Relaxed structures from a DFT study of the reaction SiH2Cl* → SiH2* + Cl* (further dissociation; following SiH2Cl2 → SiH2Cl* + Cl*; the grafted Si is bonded to two Ir of the surface) on bare Ir(111)

They can include metastable forms and reference structures, such as a clean host or a free molecule. Learned potentials proposed many of the starting structures, and made any amorphous part.

A slab (Cl2H2Ir64Si), relaxed in r2SCAN+rVV10 with the first 32 atoms held:
69
Lattice="10.8437 0 0 -5.4218 9.3909 0 0 0 22.5" pbc="T T F"
Ir 0 1.565 6
Ir 2.711 1.565 6
Ir 5.422 1.565 6
Ir 8.133 1.565 6
Ir -1.356 3.913 6
Ir 1.356 3.913 6
Ir 4.066 3.913 6
Ir 6.777 3.913 6
Ir -2.711 6.261 6
Ir 0 6.261 6
Ir 2.711 6.261 6
Ir 5.422 6.261 6
Ir -4.066 8.608 6
Ir -1.356 8.608 6
Ir 1.356 8.608 6
Ir 4.066 8.608 6
Ir 1.356 0.783 8.214
Ir 4.066 0.783 8.214
Ir 6.777 0.783 8.214
Ir 9.488 0.783 8.214
Ir 0 3.13 8.214
Ir 2.711 3.13 8.214
Ir 5.422 3.13 8.214
Ir 8.133 3.13 8.214
Ir -1.356 5.478 8.214
Ir 1.356 5.478 8.214
Ir 4.066 5.478 8.214
Ir 6.777 5.478 8.214
Ir -2.711 7.826 8.214
Ir 0 7.826 8.214
Ir 2.711 7.826 8.214
Ir 5.422 7.826 8.214
Ir 2.693 0.003 10.407
Ir 5.426 0.002 10.385
Ir 8.141 0.007 10.383
Ir 10.836 0.009 10.417
Ir 1.348 2.341 10.393
Ir 4.058 2.349 10.381
Ir 6.786 2.343 10.384
Ir -1.346 2.362 10.439
Ir -2.706 4.695 10.384
Ir 0 4.691 10.385
Ir 2.707 4.696 10.393
Ir 5.419 4.706 10.381
Ir -1.359 7.045 10.384
Ir 1.334 7.037 10.418
Ir -4.055 7.051 10.437
Ir 4.069 7.05 10.375
Ir 2.746 1.585 12.559
Ir 5.428 1.573 12.565
Ir 8.1 1.571 12.572
Ir -1.374 3.904 12.575
Ir 1.403 3.925 12.559
Ir 4.077 3.917 12.564
Ir 6.745 3.898 12.555
Ir 5.403 6.239 12.555
Ir -2.74 6.274 12.577
Ir 0.04 6.291 12.589
Ir 2.723 6.266 12.561
Ir -4.027 8.602 12.627
Ir -1.335 8.647 12.553
Ir 1.353 8.619 12.564
Ir 4.028 8.572 12.638
Ir 0.023 1.629 12.787
H 0.333 2.195 14.246
Si 10.267 0.186 14.514
Cl -1.369 5.496 14.505
Cl -4.193 8.632 15.228
H 9.623 0.577 15.788

A slab (Cl2H2Ir64Si), relaxed in r2SCAN+rVV10 with the first 32 atoms held:
69
Lattice="10.8437 0 0 -5.4218 9.3909 0 0 0 22.5" pbc="T T F"
Ir 0 1.565 6
Ir 2.711 1.565 6
Ir 5.422 1.565 6
Ir 8.133 1.565 6
Ir -1.355 3.913 6
Ir 1.355 3.913 6
Ir 4.066 3.913 6
Ir 6.777 3.913 6
Ir -2.711 6.261 6
Ir 0 6.261 6
Ir 2.711 6.261 6
Ir 5.422 6.261 6
Ir -4.066 8.608 6
Ir -1.355 8.608 6
Ir 1.355 8.608 6
Ir 4.066 8.608 6
Ir 1.355 0.783 8.213
Ir 4.066 0.783 8.213
Ir 6.777 0.783 8.213
Ir 9.488 0.783 8.213
Ir 0 3.13 8.213
Ir 2.711 3.13 8.213
Ir 5.422 3.13 8.213
Ir 8.133 3.13 8.213
Ir -1.356 5.478 8.213
Ir 1.355 5.478 8.213
Ir 4.066 5.478 8.213
Ir 6.777 5.478 8.213
Ir -2.711 7.826 8.213
Ir 0 7.826 8.213
Ir 2.711 7.826 8.213
Ir 5.422 7.826 8.213
Ir 0.011 0.003 10.383
Ir 5.401 0.018 10.437
Ir -1.347 2.341 10.381
Ir 4.062 2.333 10.387
Ir 6.767 2.343 10.386
Ir 1.353 2.363 10.419
Ir -0.001 4.7 10.385
Ir 2.729 4.682 10.418
Ir 5.422 4.695 10.387
Ir 8.108 4.694 10.423
Ir 1.348 7.047 10.377
Ir 4.044 7.032 10.412
Ir -4.056 7.051 10.375
Ir -1.344 7.053 10.436
Ir -2.713 9.389 10.403
Ir 2.707 9.388 10.385
Ir 5.455 1.546 12.578
Ir 8.167 1.548 12.558
Ir -0.026 1.567 12.566
Ir 2.704 1.607 12.617
Ir -1.372 3.888 12.556
Ir 1.343 3.877 12.588
Ir 4.065 3.923 12.575
Ir 6.821 3.934 12.593
Ir -2.721 6.238 12.567
Ir -0.017 6.252 12.569
Ir 2.751 6.29 12.587
Ir 5.428 6.289 12.556
Ir -4.126 8.567 12.64
Ir 1.39 8.628 12.558
Ir 4.072 8.615 12.563
Ir -1.3 8.568 12.788
Si 2.58 0.075 14.323
H -0.912 8.352 14.318
Cl 5.45 3.179 14.523
Cl 1.361 5.461 14.512
H 2.588 0.062 15.806

A slab (Cl2H2Ir64Si), relaxed in r2SCAN+rVV10 with the first 32 atoms held:
69
Lattice="10.8437 0 0 -5.4218 9.3909 0 0 0 22.5" pbc="T T F"
Ir 0 1.565 6
Ir 2.711 1.565 6
Ir 5.422 1.565 6
Ir 8.133 1.565 6
Ir -1.355 3.913 6
Ir 1.355 3.913 6
Ir 4.066 3.913 6
Ir 6.777 3.913 6
Ir -2.711 6.261 6
Ir 0 6.261 6
Ir 2.711 6.261 6
Ir 5.422 6.261 6
Ir -4.066 8.608 6
Ir -1.355 8.608 6
Ir 1.355 8.608 6
Ir 4.066 8.608 6
Ir 1.355 0.783 8.213
Ir 4.066 0.783 8.213
Ir 6.777 0.783 8.213
Ir 9.488 0.783 8.213
Ir 0 3.13 8.213
Ir 2.711 3.13 8.213
Ir 5.422 3.13 8.213
Ir 8.133 3.13 8.213
Ir -1.356 5.478 8.213
Ir 1.355 5.478 8.213
Ir 4.066 5.478 8.213
Ir 6.777 5.478 8.213
Ir -2.711 7.826 8.213
Ir 0 7.826 8.213
Ir 2.711 7.826 8.213
Ir 5.422 7.826 8.213
Ir 0.012 0.003 10.384
Ir 2.712 0.003 10.404
Ir 5.404 0.01 10.435
Ir -1.349 2.342 10.386
Ir 4.077 2.328 10.412
Ir 6.763 2.341 10.401
Ir 1.357 2.364 10.416
Ir -2.714 4.707 10.39
Ir 0.004 4.702 10.386
Ir 2.712 4.692 10.379
Ir 5.42 4.692 10.388
Ir 1.349 7.05 10.38
Ir 4.045 7.032 10.413
Ir -4.056 7.053 10.378
Ir -1.344 7.054 10.435
Ir 2.704 9.39 10.388
Ir -0.023 1.57 12.565
Ir 2.71 1.625 12.619
Ir 5.456 1.592 12.635
Ir 8.163 1.559 12.556
Ir -1.384 3.891 12.555
Ir 1.355 3.878 12.586
Ir 4.091 3.921 12.554
Ir 6.793 3.936 12.556
Ir -2.723 6.23 12.564
Ir -0.019 6.249 12.572
Ir 2.758 6.282 12.588
Ir 5.431 6.259 12.563
Ir -4.127 8.567 12.641
Ir 1.397 8.624 12.554
Ir 4.077 8.613 12.562
Ir -1.306 8.567 12.75
Si 2.607 0.075 14.317
H -0.919 8.38 14.287
Cl 1.371 5.462 14.499
Cl 5.713 1.797 14.948
H 2.622 0.063 15.798

A slab (Cl2H2Ir64Si), relaxed in r2SCAN+rVV10 with the first 32 atoms held:
69
Lattice="10.8437 0 0 -5.4218 9.3909 0 0 0 22.5" pbc="T T F"
Ir 0 1.565 6
Ir 2.711 1.565 6
Ir 5.422 1.565 6
Ir 8.133 1.565 6
Ir -1.356 3.913 6
Ir 1.356 3.913 6
Ir 4.066 3.913 6
Ir 6.777 3.913 6
Ir -2.711 6.261 6
Ir 0 6.261 6
Ir 2.711 6.261 6
Ir 5.422 6.261 6
Ir -4.066 8.608 6
Ir -1.356 8.608 6
Ir 1.356 8.608 6
Ir 4.066 8.608 6
Ir 1.356 0.783 8.214
Ir 4.066 0.783 8.214
Ir 6.777 0.783 8.214
Ir 9.488 0.783 8.214
Ir 0 3.13 8.214
Ir 2.711 3.13 8.214
Ir 5.422 3.13 8.214
Ir 8.133 3.13 8.214
Ir -1.356 5.478 8.214
Ir 1.356 5.478 8.214
Ir 4.066 5.478 8.214
Ir 6.777 5.478 8.214
Ir -2.711 7.826 8.214
Ir 0 7.826 8.214
Ir 2.711 7.826 8.214
Ir 5.422 7.826 8.214
Ir 0.011 0.003 10.38
Ir 2.705 0.001 10.402
Ir 8.133 0 10.386
Ir 4.085 2.324 10.417
Ir 6.769 2.343 10.385
Ir 9.473 2.329 10.421
Ir 1.355 2.365 10.418
Ir -2.713 4.708 10.384
Ir 0.001 4.7 10.387
Ir 2.71 4.694 10.376
Ir 5.419 4.695 10.386
Ir -1.348 7.048 10.434
Ir 4.045 7.031 10.411
Ir -4.058 7.051 10.377
Ir 1.349 7.071 10.417
Ir -0.02 9.386 10.408
Ir -0.014 1.566 12.566
Ir 2.712 1.635 12.637
Ir 5.415 1.607 12.583
Ir 8.176 1.588 12.592
Ir -1.381 3.903 12.558
Ir 1.356 3.882 12.58
Ir 4.093 3.916 12.56
Ir 6.779 3.945 12.557
Ir -2.727 6.227 12.564
Ir -0.028 6.243 12.577
Ir 2.761 6.272 12.585
Ir 5.429 6.254 12.565
Ir -4.127 8.564 12.638
Ir 1.381 8.599 12.573
Ir 4.1 8.595 12.556
Ir -1.323 8.567 12.741
Si 2.587 0.07 14.315
H -1.007 8.375 14.299
Cl 6.862 0.796 14.522
Cl 1.362 5.456 14.511
H 2.61 0.048 15.797
